Relaxed structures from a DFT study of COH adsorbed on Hf/N-terminated HfN(100)

They can include metastable forms and reference structures, such as a clean host or a free molecule. Learned potentials proposed many of the starting structures, and made any amorphous part.

A slab (CHHf40N40O), relaxed in rev-vdW-DF2 with the first 40 atoms held:
83
Lattice="10.1277 0 0 0 10.1277 0 0 0 22.5" pbc="T T F"
N 0.01 0 6
Hf 5.074 0 6
N 3.048 1.013 6
Hf 8.112 1.013 6
Hf 1.023 2.026 6
N 6.087 2.026 6
Hf 4.061 3.038 6
N 9.125 3.038 6
N 2.035 4.051 6
Hf 7.099 4.051 6
Hf 0.01 5.064 6
N 5.074 5.064 6
Hf 3.048 6.077 6
N 8.112 6.077 6
N 1.023 7.089 6
Hf 6.087 7.089 6
N 4.061 8.102 6
Hf 9.125 8.102 6
Hf 2.035 9.115 6
N 7.099 9.115 6
Hf 0.01 0 8.265
N 5.074 0 8.265
Hf 3.048 1.013 8.265
N 8.112 1.013 8.265
N 1.023 2.026 8.265
Hf 6.087 2.026 8.265
N 4.061 3.038 8.265
Hf 9.125 3.038 8.265
Hf 2.035 4.051 8.265
N 7.099 4.051 8.265
N 0.01 5.064 8.265
Hf 5.074 5.064 8.265
N 3.048 6.077 8.265
Hf 8.112 6.077 8.265
Hf 1.023 7.089 8.265
N 6.087 7.089 8.265
Hf 4.061 8.102 8.265
N 9.125 8.102 8.265
N 2.035 9.115 8.265
Hf 7.099 9.115 8.265
Hf 5.077 0.005 10.524
Hf 8.104 1.022 10.533
Hf 1.027 2.022 10.525
Hf 4.071 3.037 10.536
Hf 7.086 4.073 10.518
Hf 0.005 5.071 10.532
Hf 3.045 6.077 10.515
Hf 6.089 7.082 10.518
Hf 9.121 8.096 10.523
Hf 2.033 9.114 10.525
N 0.009 10.125 10.549
N 3.05 1.011 10.55
N 6.085 2.028 10.588
N 9.124 3.042 10.564
N 2.038 4.051 10.554
N 5.064 5.066 10.564
N 8.111 6.077 10.607
N 1.02 7.094 10.557
N 4.062 8.103 10.553
N 7.098 9.112 10.561
Hf 3.028 1.018 12.709
Hf 9.207 3.003 12.709
N 7.086 4.025 12.651
Hf 2.034 4.052 12.706
Hf 1.033 7.088 12.714
Hf 4.053 8.126 12.703
Hf 7.103 9.113 12.707
Hf 0.006 10.118 12.706
N 8.119 1.01 12.835
Hf 6.058 1.95 12.783
N 4.07 3.037 12.842
N 0.009 5.055 12.843
Hf 5.02 5.11 12.77
Hf 8.145 6.105 12.828
N 6.079 7.121 12.786
N 5.069 0 12.866
N 1.028 2.017 12.867
N 3.043 6.09 12.86
N 9.122 8.096 12.868
N 2.031 9.113 12.855
C 6.866 4.469 13.989
O 6.841 3.13 14.771
H 6.357 3.298 15.6

A slab (CHHf40N40O), relaxed in rev-vdW-DF2 with the first 40 atoms held:
83
Lattice="10.1277 0 0 0 10.1277 0 0 0 22.5" pbc="T T F"
N 0.01 0 6
Hf 5.074 0 6
N 3.048 1.013 6
Hf 8.112 1.013 6
Hf 1.023 2.026 6
N 6.087 2.026 6
Hf 4.061 3.038 6
N 9.125 3.038 6
N 2.035 4.051 6
Hf 7.099 4.051 6
Hf 0.01 5.064 6
N 5.074 5.064 6
Hf 3.048 6.077 6
N 8.112 6.077 6
N 1.023 7.089 6
Hf 6.087 7.089 6
N 4.061 8.102 6
Hf 9.125 8.102 6
Hf 2.035 9.115 6
N 7.099 9.115 6
Hf 0.01 0 8.265
N 5.074 0 8.265
Hf 3.048 1.013 8.265
N 8.112 1.013 8.265
N 1.023 2.026 8.265
Hf 6.087 2.026 8.265
N 4.061 3.038 8.265
Hf 9.125 3.038 8.265
Hf 2.035 4.051 8.265
N 7.099 4.051 8.265
N 0.01 5.064 8.265
Hf 5.074 5.064 8.265
N 3.048 6.077 8.265
Hf 8.112 6.077 8.265
Hf 1.023 7.089 8.265
N 6.087 7.089 8.265
Hf 4.061 8.102 8.265
N 9.125 8.102 8.265
N 2.035 9.115 8.265
Hf 7.099 9.115 8.265
Hf 5.084 0.018 10.538
Hf 8.111 1.011 10.53
Hf 1.023 2.033 10.53
Hf 4.062 3.063 10.514
Hf 7.093 4.047 10.534
Hf 0.016 5.061 10.526
Hf 3.046 6.067 10.518
Hf 6.088 7.094 10.516
Hf 9.119 8.101 10.527
Hf 2.032 9.114 10.513
N 7.104 9.116 10.549
N 0.01 10.126 10.546
N 3.049 1.015 10.565
N 6.09 2.031 10.588
N 9.124 3.04 10.559
N 2.034 4.053 10.613
N 5.081 5.071 10.569
N 8.112 6.074 10.556
N 1.021 7.089 10.557
N 4.057 8.105 10.558
N 4.103 3.015 12.638
Hf 10.121 0.004 12.704
Hf 2.99 0.959 12.71
Hf 9.136 3.04 12.711
Hf 8.123 6.077 12.711
Hf 1.025 7.104 12.709
Hf 4.064 8.122 12.703
Hf 7.101 9.101 12.707
N 1.026 2.022 12.841
Hf 6.168 1.978 12.791
N 7.101 4.047 12.829
Hf 1.998 4.058 12.832
Hf 5.069 5.127 12.775
N 3.037 6.112 12.791
N 2.029 9.117 12.847
N 5.066 0.004 12.853
N 8.116 1.01 12.878
N 0.018 5.069 12.868
N 6.09 7.092 12.857
N 9.124 8.1 12.855
C 3.998 3.47 13.994
O 5.014 2.609 14.779
H 4.552 2.051 15.433

A slab (CHHf40N40O), relaxed in rev-vdW-DF2 with the first 40 atoms held:
83
Lattice="10.1277 0 0 0 10.1277 0 0 0 22.5" pbc="T T F"
N 0.01 0 6
Hf 5.074 0 6
N 3.048 1.013 6
Hf 8.112 1.013 6
Hf 1.023 2.026 6
N 6.087 2.026 6
Hf 4.061 3.038 6
N 9.125 3.038 6
N 2.035 4.051 6
Hf 7.099 4.051 6
Hf 0.01 5.064 6
N 5.074 5.064 6
Hf 3.048 6.077 6
N 8.112 6.077 6
N 1.023 7.089 6
Hf 6.087 7.089 6
N 4.061 8.102 6
Hf 9.125 8.102 6
Hf 2.035 9.115 6
N 7.099 9.115 6
Hf 0.01 0 8.265
N 5.074 0 8.265
Hf 3.048 1.013 8.265
N 8.112 1.013 8.265
N 1.023 2.026 8.265
Hf 6.087 2.026 8.265
N 4.061 3.038 8.265
Hf 9.125 3.038 8.265
Hf 2.035 4.051 8.265
N 7.099 4.051 8.265
N 0.01 5.064 8.265
Hf 5.074 5.064 8.265
N 3.048 6.077 8.265
Hf 8.112 6.077 8.265
Hf 1.023 7.089 8.265
N 6.087 7.089 8.265
Hf 4.061 8.102 8.265
N 9.125 8.102 8.265
N 2.035 9.115 8.265
Hf 7.099 9.115 8.265
Hf 8.095 1.021 10.533
Hf 1.02 2.028 10.516
Hf 4.064 3.033 10.535
N 9.124 3.042 10.548
Hf 7.101 4.049 10.531
Hf 0.012 5.059 10.526
Hf 3.052 6.081 10.525
N 8.114 6.076 10.546
Hf 6.08 7.09 10.533
Hf 9.125 8.099 10.516
Hf 2.047 9.112 10.517
Hf 5.047 10.124 10.517
N 3.042 1.018 10.564
N 6.08 2.028 10.586
N 2.038 4.051 10.557
N 5.074 5.063 10.559
N 1.024 7.088 10.558
N 4.06 8.099 10.606
N 7.096 9.115 10.567
N 0.009 10.125 10.556
N 5.084 0.032 12.649
Hf 10.121 0.003 12.698
Hf 9.139 3.038 12.706
Hf 2.036 4.064 12.713
Hf 5.074 5.069 12.714
Hf 8.107 6.059 12.706
Hf 1.008 7.09 12.709
Hf 7.167 9.066 12.711
Hf 2.978 1.023 12.77
N 8.114 1.005 12.835
Hf 6.134 2.099 12.783
N 4.069 3.036 12.842
N 6.092 7.095 12.845
Hf 4.057 8.056 12.827
N 2.003 9.105 12.787
N 1.015 2.03 12.859
N 7.104 4.052 12.879
N 0.012 5.062 12.854
N 3.043 6.082 12.87
N 9.127 8.095 12.852
C 4.607 10.059 13.988
O 5.654 0.77 14.767
H 5.226 1.057 15.594
